Relaxed structures: F-43m SiGe(110) on I-42d CuAlS2(101)

3 cells of SiGe(110) on 2 of CuAlS2(101), with [001] along [010]; the film is strained by −0.2% and −4.6% in the plane and +2.1% along its normal. The learned potential PET-MAD placed the film on the substrate, for up to three pairs of terminations. DFT then relaxed up to 6 Å on each side of the interface, with the rest of the substrate held and the rest of the film rigid, and the same atoms of each slab alone.

The interface (Al16Cu16Ge36H6S32Si36), relaxed in r2SCAN+rVV10:
142
Lattice="5.2772 0 0 0 11.7037 0 0 0 56" pbc="T T F"
S 1.328 1.626 6.671
S 3.966 7.478 6.671
S 1.307 5.178 7.603
S 3.946 11.03 7.603
Al 2.225 3.203 7.829
Al 4.864 9.055 7.829
Al 0.011 0.973 8.309
Al 2.65 6.825 8.309
S 4.05 2.791 9.012
S 1.412 8.643 9.012
Cu 0.157 4.574 9.472
Cu 2.795 10.426 9.472
S 1.29 0.417 10.126
S 3.929 6.269 10.126
Cu 2.597 2.208 10.675
Cu 5.235 8.059 10.675
S 1.332 4.004 11.352
S 3.97 9.855 11.352
Al 2.639 5.755 11.9
Al 0 11.607 11.9
S 3.993 1.663 12.488
S 1.354 7.515 12.488
Al 0 3.424 13.077
Al 2.639 9.276 13.077
S 3.958 5.169 13.635
S 1.319 11.02 13.635
Cu 2.639 1.093 14.255
Cu 0 6.945 14.255
S 1.284 2.853 14.843
S 3.923 8.705 14.843
Cu 2.639 4.614 15.432
Cu 0 10.466 15.432
S 3.958 0.538 16.052
S 1.319 6.39 16.052
Al 0 2.283 16.61
Al 2.639 8.134 16.61
S 3.993 4.043 17.199
S 1.354 9.895 17.199
Al 0 5.803 17.787
Al 2.639 11.655 17.787
S 1.319 1.696 18.345
S 3.958 7.548 18.345
Cu 2.639 3.472 18.965
Cu 0 9.324 18.965
S 1.305 5.234 19.521
S 3.925 11.09 19.556
Cu 2.602 7.021 20.125
Cu 0.028 1.134 20.172
S 3.953 2.894 20.765
S 1.293 8.781 20.782
Al 0.031 4.631 21.277
Al 2.624 10.536 21.317
S 4.005 6.403 21.828
S 1.341 0.569 21.972
Al 5.209 8.175 22.507
Al 2.686 2.307 22.564
S 1.354 4.098 23
S 3.973 9.994 23.064
Cu 3.067 5.58 23.703
Cu 0.252 11.573 23.978
S 1.368 7.496 24.1
S 4.082 1.769 24.284
Cu 2.066 9.725 24.298
Cu 4.985 3.963 24.723
Si 1.474 11.284 25.922
Ge 3.236 5.141 26.057
Ge 2.762 1.577 26.221
Si 1.423 3.574 26.223
Si 1.907 7.183 26.244
Ge 2.768 9.338 26.626
Si 4.271 1.505 28.135
Ge 0.374 7.277 28.145
Ge 0.398 11.255 28.122
Si 4.286 5.324 28.193
Ge 0.391 3.414 28.312
Si 4.383 9.292 28.286
Ge 3.045 1.455 30.191
Ge 3.02 5.379 30.204
Si 1.67 7.316 30.174
Ge 3.006 9.273 30.239
Si 1.676 11.239 30.167
Si 1.705 3.406 30.251
Si 4.33 1.468 32.199
Ge 0.391 3.418 32.2
Si 4.33 5.369 32.199
Ge 0.391 7.319 32.2
Si 4.33 9.27 32.199
Ge 0.391 11.221 32.2
Ge 3.029 1.468 34.195
Si 1.692 3.418 34.195
Ge 3.029 5.369 34.195
Si 1.692 7.319 34.195
Ge 3.029 9.27 34.195
Si 1.692 11.221 34.195
Si 4.33 1.468 36.191
Ge 0.391 3.418 36.191
Si 4.33 5.369 36.191
Ge 0.391 7.319 36.191
Si 4.33 9.27 36.191
Ge 0.391 11.221 36.191
Ge 3.029 1.468 38.187
Si 1.692 3.418 38.187
Ge 3.029 5.369 38.187
Si 1.692 7.319 38.187
Ge 3.029 9.27 38.187
Si 1.692 11.221 38.187
Si 4.33 1.468 40.182
Ge 0.391 3.418 40.182
Si 4.33 5.369 40.182
Ge 0.391 7.319 40.182
Si 4.33 9.27 40.182
Ge 0.391 11.221 40.182
Ge 3.029 1.468 42.178
Si 1.692 3.418 42.178
Ge 3.029 5.369 42.178
Si 1.692 7.319 42.178
Ge 3.029 9.27 42.178
Si 1.692 11.221 42.178
Si 4.332 1.47 44.17
Ge 0.393 3.42 44.168
Si 4.332 5.371 44.17
Ge 0.393 7.321 44.168
Si 4.332 9.273 44.17
Ge 0.393 11.222 44.168
Ge 3.034 1.472 46.162
Si 1.686 3.423 46.167
Ge 3.034 5.373 46.162
Si 1.686 7.324 46.167
Ge 3.034 9.274 46.162
Si 1.686 11.225 46.167
Ge 0.38 3.426 48.149
Ge 0.38 7.327 48.149
Ge 0.38 11.228 48.149
Si 4.327 1.476 48.158
Si 4.327 5.377 48.158
Si 4.327 9.278 48.158
H 3.38 1.476 49.31
H 1.338 3.429 49.35
H 3.38 5.378 49.31
H 1.338 7.33 49.35
H 3.38 9.279 49.31
H 1.338 11.231 49.35

The strained slab of F-43m SiGe(110) alone (Ge36H6Si36), relaxed in r2SCAN+rVV10:
78
Lattice="5.2772 0 0 0 11.7037 0 0 0 38.4" pbc="T T F"
Ge 3.281 1.451 7.449
Ge 3.281 5.352 7.449
Ge 3.281 9.253 7.449
Si 2.135 3.402 8.26
Si 2.135 7.303 8.26
Si 2.135 11.204 8.26
Si 4.259 1.45 9.711
Si 4.259 5.351 9.711
Si 4.259 9.252 9.711
Ge 0.363 3.401 9.822
Ge 0.362 7.302 9.822
Ge 0.362 11.203 9.822
Ge 3.018 1.451 11.775
Si 1.666 3.401 11.822
Ge 3.018 5.352 11.775
Si 1.666 7.303 11.822
Ge 3.018 9.253 11.775
Si 1.666 11.204 11.822
Si 4.296 1.451 13.8
Ge 0.356 3.401 13.8
Si 4.296 5.352 13.8
Ge 0.356 7.302 13.8
Si 4.296 9.253 13.8
Ge 0.356 11.204 13.8
Ge 2.995 1.451 15.796
Si 1.657 3.401 15.796
Ge 2.995 5.352 15.796
Si 1.657 7.302 15.796
Ge 2.995 9.253 15.796
Si 1.657 11.204 15.796
Si 4.296 1.451 17.792
Ge 0.356 3.401 17.792
Si 4.296 5.352 17.792
Ge 0.356 7.302 17.792
Si 4.296 9.253 17.792
Ge 0.356 11.204 17.792
Ge 2.995 1.451 19.787
Si 1.657 3.401 19.787
Ge 2.995 5.352 19.787
Si 1.657 7.302 19.787
Ge 2.995 9.253 19.787
Si 1.657 11.204 19.787
Si 4.296 1.451 21.783
Ge 0.356 3.401 21.783
Si 4.296 5.352 21.783
Ge 0.356 7.302 21.783
Si 4.296 9.253 21.783
Ge 0.356 11.204 21.783
Ge 2.995 1.451 23.779
Si 1.657 3.401 23.779
Ge 2.995 5.352 23.779
Si 1.657 7.302 23.779
Ge 2.995 9.253 23.779
Si 1.657 11.204 23.779
Si 4.297 1.453 25.771
Ge 0.358 3.403 25.769
Si 4.297 5.354 25.771
Ge 0.358 7.304 25.769
Si 4.297 9.256 25.771
Ge 0.358 11.206 25.769
Ge 2.999 1.455 27.763
Si 1.651 3.406 27.768
Ge 2.999 5.356 27.763
Si 1.651 7.307 27.768
Ge 2.999 9.257 27.763
Si 1.651 11.208 27.768
Ge 0.345 3.409 29.75
Ge 0.345 7.31 29.75
Ge 0.345 11.212 29.75
Si 4.293 1.459 29.759
Si 4.293 5.36 29.759
Si 4.293 9.261 29.759
H 3.345 1.46 30.91
H 3.345 5.361 30.91
H 3.345 9.262 30.91
H 1.304 3.412 30.951
H 1.304 7.313 30.951
H 1.304 11.214 30.951

The interface (Al16Cu16Ge36H6S32Si36), relaxed in r2SCAN+rVV10:
142
Lattice="5.2772 0 0 0 11.7037 0 0 0 56" pbc="T T F"
S 3.625 3.98 6.571
S 0.986 9.832 6.571
Cu 5.18 2.683 7.18
Cu 2.542 8.535 7.18
Cu 4.951 5.254 7.809
Cu 2.312 11.106 7.809
S 1.429 1.525 8.11
S 4.068 7.377 8.11
Al 2.724 3.387 8.513
Al 0.085 9.239 8.513
S 1.389 5.112 9.227
S 4.028 10.964 9.227
Al 5.268 1.062 9.808
Al 2.629 6.914 9.808
S 3.947 2.801 10.366
S 1.308 8.653 10.366
Cu 5.276 4.571 10.97
Cu 2.637 10.423 10.97
S 1.284 0.474 11.565
S 3.923 6.326 11.565
Cu 2.639 2.234 12.153
Cu 0 8.086 12.153
S 1.319 4.01 12.773
S 3.958 9.862 12.773
Al 2.639 5.755 13.331
Al 0 11.607 13.331
S 3.993 1.663 13.92
S 1.354 7.515 13.92
Al 0 3.424 14.509
Al 2.639 9.276 14.509
S 3.958 5.169 15.066
S 1.319 11.02 15.066
Cu 2.639 1.093 15.686
Cu 0 6.945 15.686
S 1.284 2.853 16.275
S 3.923 8.705 16.275
Cu 2.639 4.614 16.864
Cu 0 10.466 16.864
S 3.958 0.538 17.483
S 1.319 6.39 17.483
Al 0 2.283 18.041
Al 2.639 8.134 18.041
S 3.993 4.043 18.63
S 1.354 9.895 18.63
Al 0.012 5.793 19.233
Al 2.636 11.663 19.216
S 1.335 1.723 19.76
S 3.934 7.513 19.803
Cu 5.234 9.304 20.344
Cu 2.675 3.472 20.427
S 1.299 5.227 21.013
S 3.938 11.081 20.966
Cu 5.238 1.191 21.506
Cu 2.687 6.957 21.677
S 1.31 8.775 22.107
S 3.939 2.914 22.261
Al 2.537 10.609 22.674
Al 0.017 4.628 22.775
S 1.345 0.662 23.225
S 4.023 6.36 23.463
Al 0.05 8.179 23.862
Al 2.727 2.229 24.107
S 3.599 9.614 24.415
S 1.494 4.174 24.477
Ge 0.56 0.268 26.183
Si 4.101 1.945 26.162
Ge 0.074 3.989 26.331
Ge 0.457 8.041 26.28
Si 4.33 6.127 26.393
Si 4.458 10.075 26.431
Si 1.5 0.202 28.339
Ge 2.921 2.094 28.251
Si 1.55 4.051 28.265
Ge 2.913 5.991 28.281
Si 1.659 7.986 28.306
Ge 2.922 10.004 28.263
Ge 0.26 0.192 30.337
Si 4.194 2.14 30.276
Ge 0.278 4.071 30.283
Si 4.23 6.024 30.296
Ge 0.28 7.992 30.264
Si 4.206 9.944 30.279
Si 1.573 0.183 32.283
Ge 2.911 2.134 32.283
Si 1.573 4.085 32.283
Ge 2.911 6.035 32.283
Si 1.573 7.986 32.283
Ge 2.911 9.936 32.283
Ge 0.272 0.183 34.279
Si 4.212 2.134 34.279
Ge 0.272 4.085 34.279
Si 4.212 6.035 34.279
Ge 0.272 7.986 34.279
Si 4.212 9.936 34.279
Si 1.573 0.183 36.275
Ge 2.911 2.134 36.275
Si 1.573 4.085 36.275
Ge 2.911 6.035 36.275
Si 1.573 7.986 36.275
Ge 2.911 9.936 36.275
Ge 0.272 0.183 38.271
Si 4.212 2.134 38.271
Ge 0.272 4.085 38.271
Si 4.212 6.035 38.271
Ge 0.272 7.986 38.271
Si 4.212 9.936 38.271
Si 1.573 0.183 40.266
Ge 2.911 2.134 40.267
Si 1.573 4.085 40.266
Ge 2.911 6.035 40.267
Si 1.573 7.986 40.266
Ge 2.911 9.936 40.267
Ge 0.272 0.183 42.262
Si 4.212 2.134 42.262
Ge 0.272 4.085 42.262
Si 4.212 6.035 42.262
Ge 0.272 7.986 42.262
Si 4.212 9.936 42.262
Si 1.575 0.186 44.254
Ge 2.913 2.136 44.252
Si 1.575 4.087 44.254
Ge 2.913 6.037 44.252
Si 1.575 7.988 44.254
Ge 2.913 9.938 44.252
Ge 0.277 0.188 46.246
Ge 0.277 4.089 46.246
Ge 0.277 7.99 46.246
Si 4.206 2.139 46.251
Si 4.206 6.04 46.251
Si 4.206 9.941 46.251
Si 1.57 0.191 48.242
Ge 2.9 2.142 48.233
Si 1.57 4.093 48.242
Ge 2.9 6.043 48.233
Si 1.57 7.994 48.242
Ge 2.9 9.944 48.233
H 0.623 0.192 49.394
H 3.858 2.145 49.434
H 0.623 4.093 49.394
H 3.858 6.046 49.434
H 0.623 7.995 49.394
H 3.858 9.947 49.434
